Relaxed structures from a DFT study of gaseous BH2(PH3); name: dihydrido(phosphine)boron

They can include metastable forms and fragments. An ion may have rearranged or come apart. Learned potentials proposed many of the starting structures.

The neutral form of BH2(PH3) (1 B, 5 H and 1 P atoms, doublet), relaxed in ωB97X-D3(BJ):
7
pbc="F F F"
B -1.159 0.194 0.191
H -1.851 -0.774 0.266
H -1.472 1.317 0.442
P 0.637 -0.105 -0.121
H 1.583 -0.364 0.914
H 0.936 -1.21 -0.937
H 1.325 0.944 -0.755

The cation of BH2(PH3) (1 B, 5 H and 1 P atoms, charge +1, singlet), relaxed in ωB97X-D3(BJ):
7
pbc="F F F"
B -1.159 0.197 0.241
H -1.853 -0.76 0.283
H -1.463 1.318 0.468
P 0.729 -0.12 -0.193
H 1.42 -0.361 1.003
H 0.954 -1.239 -1.002
H 1.372 0.965 -0.8

The anion of BH2(PH3) (1 B, 5 H and 1 P atoms, charge -1, singlet), relaxed in ωB97X-D3(BJ):
7
pbc="F F F"
B -0.223 -0.704 -0.354
H 0.226 -1.404 0.548
H -1.437 -0.857 -0.475
P 0.055 1.24 -0.007
H -0.388 1.378 1.341
H 1.43 1.291 0.371
H 0.337 -0.942 -1.423
